Relaxed point defects in SiNi3 (P63/mmc)

Each is one defect in a periodic cell, named by the atoms that it adds and removes. Nearby atoms may have rearranged, and its site needn't be the most stable one. Unless it was free, the lattice is the bulk crystal's, which may come from another functional.

One Ni vacancy (Ni47Si16), relaxed in r2SCAN:
63
Lattice="-2.4669 4.2728 -7.908 2.4669 -4.2728 -7.908 -4.9338 -8.5456 0" pbc="T T T"
Ni -3.691 -9.225 -12.876
Ni -3.68 -5.054 -12.945
Ni -1.248 -5.059 -12.948
Ni -2.466 -2.868 -12.871
Si 0.006 -2.846 -12.856
Ni -1.244 -0.736 -12.853
Ni -4.962 -7.106 -12.844
Si -2.46 -7.117 -12.827
Ni -3.697 -7.827 -10.879
Si -4.931 -5.684 -10.88
Ni -2.472 -5.712 -10.886
Ni -3.716 -3.576 -10.92
Ni -1.216 -3.591 -10.922
Si -2.468 -1.431 -10.866
Ni 0.006 -1.45 -10.875
Ni -1.241 0.705 -10.878
Ni -2.496 -11.379 -8.903
Ni -3.682 -9.24 -8.9
Ni -4.934 -7.077 -8.907
Si -2.472 -7.113 -8.892
Ni 0 -7.141 -8.876
Ni -6.158 -4.953 -8.87
Ni -1.219 -5.005 -8.905
Ni 1.223 -5.009 -8.894
Ni -3.712 -4.947 -8.882
Si -0.004 -2.852 -8.907
Si -4.926 -2.845 -8.92
Ni -2.435 -2.842 -8.935
Ni -1.248 -0.7 -8.898
Si -2.461 1.427 -8.89
Ni -1.213 -9.327 -8.802
Ni -3.715 -0.787 -8.799
Si -2.507 -9.949 -6.919
Ni -3.698 -7.796 -6.919
Ni -1.254 -7.824 -6.919
Si -4.933 -5.652 -6.919
Ni -2.485 -5.67 -6.919
Si -0.002 -5.701 -6.919
Ni 1.216 -3.556 -6.919
Ni -1.222 -3.549 -6.919
Ni -6.137 -3.41 -6.919
Ni -3.721 -3.393 -6.919
Si -2.419 -1.411 -6.919
Ni 0.003 -1.425 -6.919
Ni -3.684 0.721 -6.919
Ni -1.233 0.747 -6.919
Ni -2.452 2.864 -6.919
Ni -3.712 -4.947 -4.957
Ni -3.682 -9.24 -4.939
Ni -4.934 -7.077 -4.932
Si -2.472 -7.113 -4.947
Ni -1.219 -5.005 -4.934
Si -0.004 -2.852 -4.932
Ni -2.435 -2.842 -4.904
Ni -1.248 -0.7 -4.941
Ni -3.697 -7.827 -2.96
Si -4.931 -5.684 -2.959
Ni -2.472 -5.712 -2.953
Si -2.468 -1.431 -2.973
Ni 0.006 -1.45 -2.964
Ni -1.241 0.705 -2.961
Ni -3.716 -3.576 -2.919
Ni -1.216 -3.591 -2.917

One Si vacancy (Ni48Si15), relaxed in r2SCAN:
63
Lattice="-2.4669 4.2728 -7.908 2.4669 -4.2728 -7.908 -4.9338 -8.5456 0" pbc="T T T"
Ni -4.932 -7.101 -12.855
Si -2.502 -7.101 -12.876
Ni -3.692 -9.263 -12.85
Ni -3.716 -4.994 -12.85
Ni -1.226 -4.99 -12.843
Ni -2.468 -2.84 -12.843
Si -0.002 -2.85 -12.849
Ni -1.243 -0.718 -12.848
Ni -3.695 -7.83 -10.873
Si -4.932 -5.696 -10.873
Ni -2.471 -5.711 -10.861
Ni -3.714 -3.557 -10.861
Ni -1.22 -3.553 -10.861
Si -2.469 -1.425 -10.873
Ni 0.003 -1.434 -10.872
Ni -1.241 0.72 -10.875
Ni -2.465 -11.374 -8.892
Ni -3.682 -9.267 -8.892
Ni -1.249 -9.267 -8.897
Si -2.466 -7.162 -8.871
Ni -4.934 -7.111 -8.897
Ni -0.001 -7.112 -8.904
Ni -6.159 -4.99 -8.897
Ni -3.713 -4.992 -8.889
Ni -1.222 -4.993 -8.89
Ni 1.223 -4.991 -8.899
Si -4.969 -2.828 -8.871
Ni -2.468 -2.834 -8.89
Si 0.035 -2.828 -8.868
Ni -3.693 -0.718 -8.904
Ni -1.244 -0.718 -8.899
Si -2.469 1.423 -8.898
Ni -3.701 -7.833 -6.919
Ni -1.232 -7.833 -6.919
Si -4.935 -5.698 -6.919
Ni -2.467 -5.712 -6.919
Si 0.001 -5.7 -6.919
Ni -6.167 -3.562 -6.919
Ni -3.713 -3.553 -6.919
Ni -1.22 -3.553 -6.919
Ni 1.235 -3.561 -6.919
Ni -4.933 -1.423 -6.919
Si -2.469 -1.422 -6.919
Ni 0 -1.423 -6.919
Ni -3.69 0.718 -6.919
Ni -1.247 0.72 -6.919
Ni -2.467 2.833 -6.919
Si -2.466 -7.162 -4.968
Ni -3.713 -4.992 -4.95
Si 0.035 -2.828 -4.971
Ni -3.682 -9.267 -4.947
Ni -4.934 -7.111 -4.942
Ni -1.222 -4.993 -4.949
Ni -2.468 -2.834 -4.949
Ni -1.244 -0.718 -4.94
Ni -3.695 -7.83 -2.965
Si -4.932 -5.696 -2.966
Ni -2.471 -5.711 -2.978
Ni -3.714 -3.557 -2.978
Ni -1.22 -3.553 -2.978
Si -2.469 -1.425 -2.965
Ni 0.003 -1.434 -2.967
Ni -1.241 0.72 -2.964
